Relaxed structures from a DFT study of an O vacancy in a stack of amorphous Al2O3 between W(110) electrodes

They can include metastable forms and reference structures, such as a clean host or a free molecule. Learned potentials proposed many of the starting structures, and made any amorphous part.

A periodic cell (Al66O98W80), relaxed in HSE06:
244
Lattice="10.3903 0 0 -0.9665 10.9352 0 0.3801 0.9624 27.1778" pbc="T T T"
W 9.975 0.816 0.04
W 4.652 2.25 0.006
W 9.681 3.635 0.002
W 7.025 4.441 0.022
W 2.096 0.211 0.085
W 1.889 2.995 0.077
W 6.853 7.125 0.118
W 1.348 8.516 0.115
W 9.192 9.036 0.105
W 6.461 9.879 0.12
W 4.369 5.035 0.175
W 0.721 1.978 2.218
W 8.463 2.656 2.179
W 3.116 4.001 2.247
W 0.449 4.745 2.188
W 8.22 5.381 2.185
W 2.892 6.787 2.24
W 0.234 7.43 2.231
W 2.656 9.49 2.232
W 7.723 10.861 2.234
W 6.023 0.623 2.264
W 3.395 1.274 2.262
W 5.806 3.343 2.256
W 5.558 6.097 2.281
W 7.981 8.11 2.265
W 5.286 8.822 2.27
W -0.019 10.184 2.292
W 7.007 4.363 4.448
W 2.164 0.269 4.477
W 9.89 0.964 4.488
W 7.241 1.624 4.456
W 4.579 2.321 4.467
W 1.912 3.009 4.464
W 9.65 3.69 4.453
W 4.323 5.071 4.468
W 1.673 5.743 4.454
W 9.404 6.427 4.485
W 6.749 7.106 4.481
W 4.085 7.8 4.477
W 1.43 8.472 4.489
W 9.167 9.162 4.498
W 6.51 9.834 4.493
W 3.847 10.521 4.498
W 5.783 3.351 6.644
W 6.044 0.618 6.727
W 3.368 1.304 6.719
W 0.738 1.963 6.726
W 8.452 2.677 6.702
W 3.135 4.014 6.673
W 0.467 4.724 6.69
W 8.185 5.437 6.676
W 5.54 6.063 6.68
W 2.862 6.775 6.723
W 0.209 7.458 6.741
W 7.963 8.144 6.734
W 5.316 8.81 6.735
W 2.633 9.505 6.726
W 7.726 10.864 6.721
W 0.001 10.169 6.75
W 9.601 3.76 8.789
W 1.732 5.662 8.827
W 9.917 0.902 8.873
W 7.175 1.729 8.856
W 4.54 2.224 8.907
W 1.906 3.042 8.926
W 6.978 4.314 8.896
W 4.302 5.016 8.858
W 9.469 6.464 8.941
W 4.076 7.682 8.918
W 3.83 10.467 8.913
W 6.802 7.105 8.967
W 1.521 8.482 9.043
W 9.139 9.207 8.953
W 6.517 9.756 8.957
W 1.279 11.102 9.003
O 0.169 2.495 10.125
O 8.237 0.667 10.285
O 2.916 1.854 10.305
O 0.836 6.859 10.279
O 5.087 10.02 10.42
Al 5.644 3.519 11.126
Al 8.085 4.966 11.176
Al 5.259 6.499 11.168
Al 7.835 7.735 11.323
O 8.614 9.294 11.488
Al 6.055 0.479 11.599
Al 1.934 10.083 11.598
Al 2.081 7.092 11.671
Al 7.923 10.849 11.755
Al 0.06 2.736 11.855
O 6.325 5.051 12.109
O 3.663 6.17 12.109
O 8.764 6.426 12.142
Al 3.012 1.953 12.176
O 6.248 2.171 12.199
O 9.359 4.041 12.19
O 1.689 3.198 12.32
O 4.162 3.425 12.295
O 3.441 11.081 12.312
O 1.974 0.476 12.418
O 9.835 1.188 12.544
O 6.249 7.532 12.564
O 1.606 8.608 12.627
O 6.394 10.536 12.611
O 1.293 5.818 12.665
Al 2.739 4.664 12.835
Al 10.011 5.509 13.007
Al 6.029 9.062 13.514
Al 0.754 0.66 13.653
Al 5.295 2.614 13.712
Al 6.163 5.844 13.702
O 3.628 1.811 14.12
O 4.396 9.31 14.127
Al 3.54 10.973 14.209
Al 0.986 8.788 14.397
O -0.527 10.05 14.354
O 5.949 1.151 14.615
O 0.831 2.185 14.592
O 5.621 4.173 14.579
O 2.905 4.362 14.595
O 9.931 4.996 14.692
O 4.934 6.657 14.76
O 8.113 3.016 14.915
O 7.466 5.997 14.929
O 7.097 8.696 14.877
O 2.037 10.234 14.901
Al 9.839 3.256 15.11
O 9.828 7.728 15.077
Al 3.857 8.013 15.239
O 2.138 7.656 15.25
Al 2.575 2.656 15.367
Al 8.754 9.124 15.375
Al 7.35 1.493 15.764
Al 7.034 4.249 15.832
Al 4.153 4.959 15.845
Al 9.188 6.226 15.841
Al 6.338 7.288 15.986
O 9.194 1.168 16.304
O 2.087 1.171 16.608
O 4.958 8.365 16.637
O 0.281 3.313 16.725
O 3.551 3.406 16.733
Al 2.076 10.513 16.734
O 6.554 2.772 16.769
O 5.837 5.432 16.777
O 6.126 10.973 16.834
O 3.27 6.131 16.922
Al 0.4 1.548 17.016
Al 1.709 7.179 17.003
O 8.746 9.633 17.038
O 8.361 4.898 17.054
O 0.199 6.118 17.18
O 7.671 7.281 17.221
O 1.291 8.99 17.309
Al 4.706 10.041 17.323
Al 9.954 4.534 17.746
Al 7.717 11.043 17.784
Al 6.905 5.8 18.199
Al 8.447 8.496 18.403
Al 6.438 2.561 18.457
Al 3.396 3.104 18.454
O 10.377 0.856 18.6
Al 3.763 6.351 18.647
O 2.342 7.374 18.808
O 7.811 1.535 18.909
O 4.771 2.022 18.923
O 5.473 6.74 19.051
O 7.385 9.77 19.081
O 4.74 10.227 19.144
O 1.819 10.733 19.135
O 6.651 4.228 19.158
Al 1.404 8.864 19.175
O 1.935 2.577 19.319
O 9.783 3.749 19.271
O 3.528 4.685 19.28
O -0.339 8.302 19.343
Al 1.387 0.894 19.697
O 7.951 7.004 19.668
Al 3.538 11.362 19.764
Al 8.891 2.212 20.178
Al 6.268 10.467 20.311
Al 0.767 3.752 20.462
Al 9.575 7.052 20.485
Al 6.312 7.296 20.484
Al 6.509 4.155 20.917
O 0.113 5.562 20.946
Al 3.581 4.722 21.073
O 1.841 8.802 21.061
O 6.081 0.788 21.169
O 10.39 2.335 21.166
O 0.122 10.979 21.245
O 7.663 11.522 21.231
O 7.697 2.981 21.326
O 3.705 6.425 21.28
O 6.107 8.854 21.297
O 2.694 11.681 21.321
O 4.897 3.571 21.428
O 6.593 5.837 21.506
O 2.146 3.885 21.636
Al 1.637 10.364 21.903
Al 2.736 7.613 22.077
Al 4.783 1.873 22.156
O 9.458 7.504 22.201
Al 10.282 0.91 22.331
Al 7.413 1.391 22.401
Al -0.054 5.915 22.718
O 3.858 8.798 22.853
Al 7.176 6.072 23.143
Al 5.733 9.067 23.108
O 1.549 6.722 23.186
Al 2.084 3.234 23.311
O 8.663 5.153 23.256
O 6.082 2.133 23.373
O 1.167 1.68 23.489
O 8.924 1.911 23.513
O 7.173 7.839 23.544
O 9.019 10.309 23.488
O 6.384 10.698 23.456
O 3.591 2.064 23.634
Al 8.891 8.527 23.564
O 1.838 10.26 23.669
O 0.516 4.386 23.79
Al 9.215 3.651 24.109
O 3.062 4.564 24.08
O 5.766 5.71 24.101
Al 3.394 9.527 24.457
Al 7.755 11.101 24.521
Al 1.358 11.759 24.581
Al 1.796 5.68 24.679
Al 5.062 1.982 24.828
O 9.662 7.648 24.894
O 5.094 8.692 24.866
Al 4.549 4.728 25.077
O 3.987 11.121 25.08
Al 5.806 7.112 25.279
O 8.495 4.056 25.749
O 2.784 8.53 25.864
O 7.871 9.763 25.871
O 8.623 1.326 25.951
W 9.86 7.346 26.71
W 2.079 6.655 27.113
W 4.234 11.423 27.148
W 7.6 2.654 27.153
W 4.498 8.711 27.161

A periodic cell (Al66O99W80), relaxed in HSE06:
245
Lattice="10.3903 0 0 -0.9665 10.9352 0 0.3801 0.9624 27.1778" pbc="T T T"
W 9.964 0.812 0.036
W 4.643 2.247 0.001
W 9.669 3.63 0.001
W 7.015 4.437 0.019
W 2.087 0.207 0.081
W 1.876 2.99 0.077
W 6.839 7.12 0.113
W 1.339 8.513 0.111
W 9.181 9.03 0.1
W 6.452 9.875 0.115
W 4.354 5.029 0.173
W 0.711 1.974 2.216
W 8.453 2.651 2.177
W 3.106 3.996 2.245
W 0.438 4.742 2.186
W 8.209 5.377 2.181
W 2.883 6.784 2.237
W 0.223 7.426 2.227
W 2.645 9.487 2.231
W 7.713 10.857 2.23
W 6.013 0.618 2.262
W 3.385 1.27 2.259
W 5.796 3.339 2.253
W 5.549 6.092 2.279
W 7.971 8.106 2.261
W 5.276 8.818 2.27
W -0.029 10.179 2.289
W 9.638 3.685 4.45
W 6.998 4.358 4.446
W 2.154 0.264 4.474
W 9.879 0.959 4.486
W 7.231 1.619 4.454
W 4.57 2.317 4.465
W 1.902 3.004 4.462
W 4.312 5.067 4.466
W 1.661 5.739 4.45
W 9.393 6.423 4.482
W 6.739 7.102 4.479
W 4.074 7.796 4.475
W 1.421 8.467 4.486
W 9.157 9.157 4.496
W 6.499 9.83 4.493
W 3.838 10.518 4.498
W 5.774 3.347 6.643
W 6.035 0.611 6.731
W 3.359 1.297 6.714
W 0.728 1.96 6.72
W 8.442 2.672 6.703
W 3.124 4.011 6.669
W 0.455 4.719 6.685
W 8.174 5.431 6.673
W 5.529 6.06 6.677
W 2.851 6.77 6.721
W 0.196 7.455 6.738
W 7.952 8.141 6.734
W 5.305 8.808 6.737
W 2.623 9.499 6.724
W -0.008 10.164 6.746
W 7.717 10.859 6.722
W 9.593 3.756 8.788
W 1.715 5.659 8.821
W 9.907 0.896 8.872
W 7.17 1.727 8.861
W 4.534 2.23 8.898
W 1.896 3.037 8.919
W 6.968 4.31 8.896
W 4.287 5.006 8.859
W 9.455 6.46 8.935
W 4.054 7.672 8.914
W 3.823 10.458 8.921
W 6.781 7.103 8.962
W 1.509 8.483 9.043
W 9.126 9.201 8.96
W 6.5 9.751 8.967
W 1.265 11.101 8.988
O 0.167 2.49 10.118
O 8.251 0.655 10.28
O 2.91 1.832 10.271
O 0.811 6.854 10.268
O 5.086 10.061 10.433
Al 5.659 3.484 11.133
Al 5.262 6.469 11.148
Al 8.093 4.95 11.172
Al 7.811 7.726 11.315
O 8.582 9.298 11.41
Al 2.099 7.062 11.635
Al 1.942 10.078 11.623
Al 6.029 0.471 11.662
Al 7.914 10.852 11.777
Al 0.092 2.717 11.854
O 6.335 5.034 12.106
O 3.682 6.125 12.099
O 8.76 6.425 12.136
Al 3.067 1.856 12.152
O 6.299 2.162 12.21
O 9.388 4.034 12.176
O 3.372 11.187 12.239
O 1.737 3.147 12.299
O 4.188 3.356 12.32
O 1.927 0.457 12.387
O 9.826 1.196 12.553
O 1.311 5.787 12.633
O 6.225 7.526 12.578
O 1.591 8.573 12.604
O 6.383 10.51 12.629
Al 2.754 4.615 12.807
Al 10.026 5.507 12.977
Al 5.966 9.057 13.534
Al 0.759 0.647 13.665
Al 5.317 2.576 13.725
Al 6.153 5.839 13.686
O 3.671 1.776 14.244
O 4.332 9.334 14.178
Al 0.915 8.764 14.336
O 9.7 10.036 14.257
O 6.031 1.16 14.624
O 0.841 2.206 14.574
O 5.62 4.165 14.582
O 2.904 4.36 14.58
Al 3.535 11.003 14.624
O 9.94 5.027 14.674
O 4.918 6.644 14.756
O 1.78 10.281 14.838
O 8.141 3.044 14.92
O 7.455 5.995 14.924
O 7.038 8.676 14.897
Al 9.867 3.286 15.091
O 9.801 7.743 15.06
Al 3.834 7.979 15.248
O 2.107 7.696 15.254
Al 2.56 2.682 15.363
Al 8.697 9.125 15.361
Al 7.408 1.518 15.766
Al 7.035 4.253 15.825
Al 4.152 4.954 15.825
Al 9.176 6.237 15.819
Al 6.325 7.257 15.982
O 9.23 1.242 16.353
O 3.53 10.718 16.507
O 2.011 1.227 16.648
O 0.307 3.397 16.712
O 3.539 3.424 16.736
O 4.945 8.338 16.652
Al 1.78 10.532 16.654
O 6.579 2.774 16.774
O 5.835 5.441 16.777
O 6.248 10.95 16.794
O 3.264 6.149 16.893
Al 1.693 7.191 16.997
O 8.783 9.642 17.028
Al 0.377 1.669 17.107
O 8.354 4.92 17.055
O 0.178 6.159 17.178
O 7.665 7.297 17.211
O 1.268 8.991 17.33
Al 4.91 9.993 17.324
Al 9.945 4.579 17.749
Al 7.779 11.057 17.788
Al 6.911 5.808 18.199
Al 8.46 8.494 18.388
Al 6.445 2.573 18.46
Al 3.401 3.114 18.452
O 10.371 0.875 18.647
Al 3.767 6.357 18.623
O 2.351 7.387 18.793
O 7.805 1.526 18.909
O 4.777 2.031 18.914
O 5.473 6.748 19.042
O 7.384 9.766 19.056
O 4.733 10.234 19.086
O 1.839 10.743 19.099
O 6.654 4.237 19.157
Al 1.41 8.869 19.19
O 1.932 2.583 19.305
O 9.788 3.744 19.251
O 3.527 4.698 19.271
O -0.338 8.307 19.347
Al 1.418 0.899 19.711
O 7.951 7.002 19.656
Al 3.568 11.379 19.77
Al 8.893 2.197 20.175
Al 6.281 10.47 20.298
Al 0.758 3.761 20.463
Al 9.57 7.054 20.485
Al 6.309 7.295 20.481
Al 6.508 4.158 20.917
O 0.106 5.56 20.938
O 6.064 0.77 21.132
Al 3.578 4.734 21.067
O 1.848 8.814 21.053
O 10.386 2.342 21.168
O 0.128 10.981 21.246
O 7.658 11.516 21.22
O 3.646 0.76 21.304
O 7.687 2.968 21.311
O 3.708 6.435 21.277
O 6.097 8.862 21.272
O 4.891 3.577 21.417
O 6.594 5.839 21.503
O 2.145 3.888 21.625
Al 1.643 10.37 21.913
Al 2.738 7.619 22.076
Al 4.763 1.887 22.155
O 9.468 7.509 22.193
Al 10.284 0.916 22.338
Al 7.407 1.385 22.393
Al -0.056 5.918 22.717
O 3.853 8.815 22.839
Al 7.172 6.08 23.145
Al 5.732 9.065 23.098
O 8.658 5.155 23.246
O 1.55 6.727 23.175
Al 2.078 3.242 23.309
O 6.073 2.124 23.354
O 6.381 10.7 23.438
O 1.166 1.685 23.486
O 8.919 1.911 23.502
O 7.178 7.851 23.506
O 9.017 10.314 23.481
O 3.586 2.072 23.626
Al 8.891 8.53 23.558
O 1.838 10.267 23.671
O 0.512 4.388 23.778
Al 9.211 3.654 24.107
O 3.059 4.573 24.069
O 5.759 5.715 24.094
Al 3.4 9.531 24.457
Al 7.747 11.097 24.518
Al 1.351 11.763 24.59
Al 1.798 5.692 24.678
Al 5.06 1.982 24.825
O 5.095 8.686 24.844
O 9.654 7.642 24.883
Al 4.542 4.726 25.075
O 3.992 11.123 25.072
Al 5.776 7.104 25.289
O 8.485 4.055 25.74
O 8.612 1.322 25.943
O 2.784 8.535 25.859
O 7.86 9.76 25.861
W 9.852 7.342 26.703
W 7.592 2.65 27.149
W 2.067 6.651 27.11
W 4.226 11.422 27.147
W 4.486 8.712 27.169
